Relaxed structures from a DFT study of AlMe2Cl adsorbed on Si(111), with one CH3 on each top Si atom

They can include metastable forms and reference structures, such as a clean host or a free molecule. Learned potentials proposed many of the starting structures, and made any amorphous part.

A slab (AlC11ClH42Si54), relaxed in r2SCAN+rVV10 with the first 27 atoms held:
109
Lattice="11.531 0 0 -5.7655 9.9862 0 0 0 32" pbc="T T F"
H 1.919 1.111 5
H 5.762 1.111 5
H 9.606 1.111 5
H -0.003 4.44 5
H 3.841 4.44 5
H 7.684 4.44 5
H -1.925 7.769 5
H 1.919 7.769 5
H 5.762 7.769 5
Si 1.922 1.11 6.495
Si 5.766 1.11 6.495
Si 9.609 1.11 6.495
Si 0 4.438 6.495
Si 3.844 4.438 6.495
Si 7.687 4.438 6.495
Si -1.922 7.767 6.495
Si 1.922 7.767 6.495
Si 5.766 7.767 6.495
Si 0 0 7.28
Si 3.844 0 7.28
Si 7.687 0 7.28
Si -1.922 3.329 7.28
Si 1.922 3.329 7.28
Si 5.766 3.329 7.28
Si -3.844 6.657 7.28
Si 0 6.657 7.28
Si 3.844 6.657 7.28
Si 0 0.001 9.629
Si 3.843 0 9.628
Si 7.688 0 9.628
Si -1.922 3.329 9.629
Si 1.922 3.328 9.629
Si 5.766 3.329 9.628
Si -3.845 6.658 9.629
Si 0 6.659 9.629
Si 3.844 6.658 9.629
Si 0 2.22 10.417
Si 3.844 2.219 10.412
Si 7.687 2.218 10.413
Si -1.921 5.548 10.413
Si 1.922 5.548 10.414
Si 5.766 5.548 10.414
Si -3.844 8.877 10.414
Si 0 8.877 10.413
Si 3.844 8.877 10.415
Si 0 2.213 12.77
Si 3.844 2.216 12.761
Si 7.688 2.216 12.762
Si -1.927 5.551 12.763
Si 1.928 5.551 12.764
Si 5.766 5.551 12.763
Si -3.847 8.877 12.764
Si 0 8.878 12.762
Si 3.846 8.878 12.765
Si 0 4.44 13.539
Si 7.685 4.435 13.55
Si 1.926 1.108 13.559
Si 5.766 1.109 13.556
Si 9.607 1.109 13.563
Si 3.848 4.434 13.551
Si -1.922 7.771 13.552
Si 1.923 7.77 13.553
Si 5.766 7.767 13.561
C 1.926 1.103 15.46
C 5.766 1.109 15.462
C 9.604 1.107 15.466
C 3.844 4.427 15.455
C 7.694 4.432 15.453
C 0.002 4.451 15.465
C -1.914 7.768 15.457
C 1.921 7.767 15.458
C 5.768 7.763 15.466
H 0.618 3.625 15.831
H 4.47 3.624 15.847
H 8.297 3.608 15.839
H -1.024 4.33 15.825
H 2.833 4.277 15.838
H 0.411 5.401 15.818
H 8.106 5.362 15.848
H -1.291 6.959 15.841
H 0.906 7.665 15.847
H 2.528 0.28 15.851
H 6.367 0.287 15.853
H 10.21 0.29 15.862
H 0.916 0.992 15.858
H 4.753 1.001 15.853
H 8.591 0.991 15.855
H 2.335 2.031 15.863
H 6.179 2.041 15.853
H 10.011 2.035 15.869
H 6.684 4.321 15.853
H 4.217 5.372 15.856
H 2.515 6.94 15.851
H 6.379 6.947 15.855
H -2.921 7.632 15.856
H 4.757 7.64 15.858
H -1.521 8.708 15.85
H 2.338 8.695 15.854
H 6.168 8.699 15.86
H 2.437 5.099 18.032
H -2.002 6.098 18.039
H 8.924 4.44 18.173
H 1.443 6.554 18.197
Al -0.04 4.459 18.332
Cl 0.196 2.35 18.494
C -1.847 5.136 18.533
C 1.569 5.524 18.541
H -2.045 5.296 19.599
H 1.825 5.573 19.605

A slab (AlC11ClH42Si54), relaxed in r2SCAN+rVV10 with the first 27 atoms held:
109
Lattice="11.531 0 0 -5.7655 9.9862 0 0 0 32" pbc="T T F"
H 1.919 1.111 5
H 5.762 1.111 5
H 9.606 1.111 5
H -0.003 4.44 5
H 3.841 4.44 5
H 7.684 4.44 5
H -1.925 7.769 5
H 1.919 7.769 5
H 5.762 7.769 5
Si 1.922 1.11 6.495
Si 5.766 1.11 6.495
Si 9.609 1.11 6.495
Si 0 4.438 6.495
Si 3.844 4.438 6.495
Si 7.687 4.438 6.495
Si -1.922 7.767 6.495
Si 1.922 7.767 6.495
Si 5.766 7.767 6.495
Si 0 0 7.28
Si 3.844 0 7.28
Si 7.687 0 7.28
Si -1.922 3.329 7.28
Si 1.922 3.329 7.28
Si 5.766 3.329 7.28
Si -3.844 6.657 7.28
Si 0 6.657 7.28
Si 3.844 6.657 7.28
Si -0.001 0.001 9.628
Si 3.841 0.001 9.629
Si 7.686 0 9.628
Si -1.923 3.33 9.628
Si 1.92 3.329 9.629
Si 5.765 3.33 9.629
Si -3.845 6.658 9.629
Si -0.001 6.659 9.629
Si 3.844 6.659 9.629
Si -0.001 2.22 10.413
Si 3.843 2.221 10.414
Si 7.687 2.219 10.413
Si -1.922 5.549 10.414
Si 1.922 5.549 10.413
Si 5.765 5.548 10.417
Si -3.845 8.877 10.415
Si -0.002 8.878 10.414
Si 3.843 8.878 10.413
Si -0.003 2.217 12.762
Si 3.841 2.214 12.766
Si 7.688 2.219 12.762
Si -1.924 5.55 12.763
Si 1.914 5.553 12.763
Si 5.771 5.55 12.769
Si -3.846 8.872 12.765
Si -0.007 8.877 12.763
Si 3.843 8.877 12.761
Si 3.841 4.44 13.539
Si 1.919 7.773 13.55
Si 1.917 1.105 13.553
Si 5.768 1.11 13.553
Si 9.608 1.108 13.556
Si -0.004 4.436 13.552
Si 7.691 4.435 13.558
Si -1.924 7.766 13.561
Si 5.762 7.769 13.562
C 1.918 1.117 15.457
C 5.761 1.116 15.458
C 9.612 1.109 15.462
C 0.006 4.447 15.458
C 3.835 4.447 15.467
C 7.703 4.43 15.459
C -1.925 7.769 15.466
C 1.925 7.774 15.453
C 5.762 7.769 15.465
H 4.747 0.998 15.843
H 2.32 2.058 15.837
H 6.164 2.053 15.849
H 4.459 3.628 15.832
H 8.32 3.617 15.845
H 2.809 4.319 15.822
H 0.412 5.388 15.834
H 4.235 5.402 15.821
H 2.542 6.962 15.839
H 2.325 8.711 15.844
H 2.532 0.309 15.859
H 6.367 0.3 15.857
H 10.212 0.285 15.852
H 0.908 1 15.853
H 8.6 1.004 15.856
H 10.027 2.041 15.851
H 0.616 3.633 15.854
H -1.003 4.334 15.859
H 6.699 4.306 15.867
H 8.098 5.367 15.856
H 6.35 6.942 15.865
H -1.312 6.956 15.86
H -2.936 7.645 15.858
H 0.918 7.645 15.855
H 4.749 7.673 15.861
H -1.526 8.707 15.856
H 6.183 8.697 15.857
H 1.4 5.299 18.042
H 4.633 2.069 18.066
H 2.868 2.116 18.184
H 2.48 6.69 18.215
Al 3.83 4.5 18.329
C 3.792 2.571 18.549
Cl 5.74 5.426 18.474
C 2.295 5.667 18.548
H 3.859 2.339 19.617
H 2.051 5.721 19.615

A slab (AlC11ClH42Si54), relaxed in r2SCAN+rVV10 with the first 27 atoms held:
109
Lattice="11.531 0 0 -5.7655 9.9862 0 0 0 32" pbc="T T F"
H 1.919 1.111 5
H 5.762 1.111 5
H 9.606 1.111 5
H -0.003 4.44 5
H 3.841 4.44 5
H 7.684 4.44 5
H -1.925 7.769 5
H 1.919 7.769 5
H 5.762 7.769 5
Si 1.922 1.11 6.495
Si 5.766 1.11 6.495
Si 9.609 1.11 6.495
Si 0 4.438 6.495
Si 3.844 4.438 6.495
Si 7.687 4.438 6.495
Si -1.922 7.767 6.495
Si 1.922 7.767 6.495
Si 5.766 7.767 6.495
Si 0 0 7.28
Si 3.844 0 7.28
Si 7.687 0 7.28
Si -1.922 3.329 7.28
Si 1.922 3.329 7.28
Si 5.766 3.329 7.28
Si -3.844 6.657 7.28
Si 0 6.657 7.28
Si 3.844 6.657 7.28
Si 0 0 9.628
Si 3.843 0.001 9.629
Si 7.686 0 9.628
Si -1.922 3.329 9.628
Si 1.921 3.329 9.629
Si 5.765 3.328 9.629
Si -3.844 6.658 9.629
Si -0.001 6.658 9.629
Si 3.844 6.658 9.629
Si 0 2.218 10.413
Si 3.844 2.22 10.417
Si 7.688 2.218 10.413
Si -1.922 5.548 10.414
Si 1.923 5.548 10.413
Si 5.765 5.547 10.414
Si -3.843 8.877 10.415
Si 0 8.877 10.415
Si 3.844 8.877 10.413
Si 0 2.216 12.762
Si 3.844 2.212 12.769
Si 7.688 2.216 12.761
Si -1.921 5.551 12.763
Si 1.916 5.551 12.764
Si 5.771 5.55 12.765
Si -3.841 8.877 12.765
Si -0.003 8.878 12.764
Si 3.844 8.878 12.762
Si 3.844 4.439 13.54
Si 1.919 1.108 13.562
Si 5.769 1.108 13.56
Si 9.61 1.109 13.556
Si -0.002 4.435 13.551
Si 7.692 4.434 13.551
Si -1.921 7.767 13.561
Si 1.922 7.771 13.552
Si 5.766 7.77 13.553
C 1.915 1.105 15.465
C 5.769 1.105 15.461
C 9.609 1.109 15.462
C 0.007 4.433 15.455
C 3.846 4.449 15.466
C 7.687 4.428 15.454
C -1.919 7.764 15.466
C 1.93 7.769 15.457
C 5.765 7.765 15.459
H 0.61 3.609 15.841
H 4.461 3.623 15.831
H 8.311 3.622 15.847
H 2.82 4.329 15.825
H 6.676 4.281 15.836
H 0.419 5.364 15.848
H 4.255 5.399 15.82
H 6.361 6.939 15.849
H 2.554 6.959 15.839
H 4.751 7.662 15.849
H 2.323 8.708 15.85
H 2.522 0.29 15.861
H 6.369 0.281 15.853
H 10.21 0.286 15.853
H 0.902 0.988 15.854
H 4.759 0.996 15.859
H 8.596 1.001 15.853
H 2.319 2.035 15.869
H 6.179 2.032 15.863
H 10.023 2.04 15.853
H -1.003 4.322 15.854
H 8.063 5.371 15.856
H -1.308 6.947 15.855
H -2.93 7.64 15.858
H 0.924 7.632 15.856
H -1.52 8.7 15.86
H 6.182 8.693 15.855
H 6.307 5 18.058
H 1.896 6.153 18.052
H 1.24 4.513 18.166
H 5.363 6.491 18.18
Al 3.807 4.45 18.334
Cl 3.977 2.336 18.491
C 2.02 5.182 18.536
C 5.447 5.465 18.545
H 1.824 5.336 19.603
H 5.69 5.527 19.612

A slab (AlC11ClH42Si54), relaxed in r2SCAN+rVV10 with the first 27 atoms held:
109
Lattice="11.531 0 0 -5.7655 9.9862 0 0 0 32" pbc="T T F"
H 1.919 1.111 5
H 5.762 1.111 5
H 9.606 1.111 5
H -0.003 4.44 5
H 3.841 4.44 5
H 7.684 4.44 5
H -1.925 7.769 5
H 1.919 7.769 5
H 5.762 7.769 5
Si 1.922 1.11 6.495
Si 5.766 1.11 6.495
Si 9.609 1.11 6.495
Si 0 4.438 6.495
Si 3.844 4.438 6.495
Si 7.687 4.438 6.495
Si -1.922 7.767 6.495
Si 1.922 7.767 6.495
Si 5.766 7.767 6.495
Si 0 0 7.28
Si 3.844 0 7.28
Si 7.687 0 7.28
Si -1.922 3.329 7.28
Si 1.922 3.329 7.28
Si 5.766 3.329 7.28
Si -3.844 6.657 7.28
Si 0 6.657 7.28
Si 3.844 6.657 7.28
Si -0.001 0 9.629
Si 3.843 0 9.629
Si 7.687 0 9.629
Si -1.922 3.329 9.629
Si 1.921 3.33 9.629
Si 5.766 3.329 9.629
Si -3.845 6.658 9.629
Si 0 6.659 9.629
Si 3.843 6.659 9.629
Si -0.001 2.219 10.414
Si 3.844 2.22 10.412
Si 7.688 2.219 10.414
Si -1.922 5.549 10.412
Si 1.923 5.548 10.415
Si 5.764 5.548 10.415
Si -3.844 8.877 10.414
Si 0 8.877 10.415
Si 3.843 8.877 10.415
Si -0.003 2.217 12.763
Si 3.843 2.212 12.763
Si 7.689 2.217 12.764
Si -1.922 5.55 12.761
Si 1.917 5.551 12.766
Si 5.769 5.55 12.766
Si -3.845 8.873 12.763
Si 0 8.874 12.765
Si 3.843 8.876 12.765
Si 3.843 4.436 13.542
Si 1.919 1.106 13.552
Si 5.767 1.107 13.554
Si 9.609 1.107 13.56
Si -0.003 4.436 13.551
Si 7.691 4.436 13.551
Si -1.922 7.767 13.558
Si 1.922 7.769 13.562
Si 5.765 7.769 13.559
C 1.927 1.117 15.457
C 5.766 1.119 15.459
C 9.611 1.113 15.465
C 0.002 4.44 15.455
C 3.842 4.435 15.468
C 7.682 4.44 15.455
C -1.922 7.768 15.463
C 1.918 7.776 15.464
C 5.765 7.773 15.46
H 2.333 2.057 15.835
H 6.178 2.054 15.845
H 0.6 3.616 15.848
H 4.439 3.593 15.83
H 2.814 4.34 15.828
H 6.666 4.321 15.834
H 0.419 5.371 15.843
H 4.272 5.372 15.832
H 2.538 0.304 15.854
H 6.368 0.301 15.86
H 10.209 0.29 15.86
H 0.918 1.005 15.858
H 4.753 1.011 15.851
H 8.598 1.008 15.858
H 10.026 2.045 15.853
H 8.285 3.623 15.856
H -1.009 4.335 15.854
H 8.077 5.377 15.851
H -1.318 6.947 15.855
H 2.54 6.977 15.872
H 6.365 6.954 15.861
H 0.907 7.643 15.855
H -2.935 7.657 15.855
H 4.756 7.666 15.861
H -1.511 8.701 15.852
H 2.306 8.718 15.855
H 6.177 8.706 15.85
H 1.895 2.754 18.117
H 6.315 3.91 18.134
H 5.368 2.416 18.153
H 1.249 4.401 18.159
Al 3.812 4.454 18.374
Cl 4.005 6.566 18.536
C 5.443 3.421 18.573
C 2.016 3.742 18.569
H 5.656 3.303 19.642
H 1.798 3.627 19.637

The free adsorbate (AlC2ClH6), relaxed in r2SCAN+rVV10:
10
AlC2ClH6
Al 0.057 -0.589 0.018
C -1.749 0.103 -0.083
H -2.419 -0.572 -0.62
H -1.795 1.085 -0.558
H -2.165 0.219 0.923
C 1.687 0.458 0.053
H 1.505 1.526 0.181
H 2.243 0.33 -0.881
H 2.355 0.127 0.852
Cl 0.28 -2.686 0.114
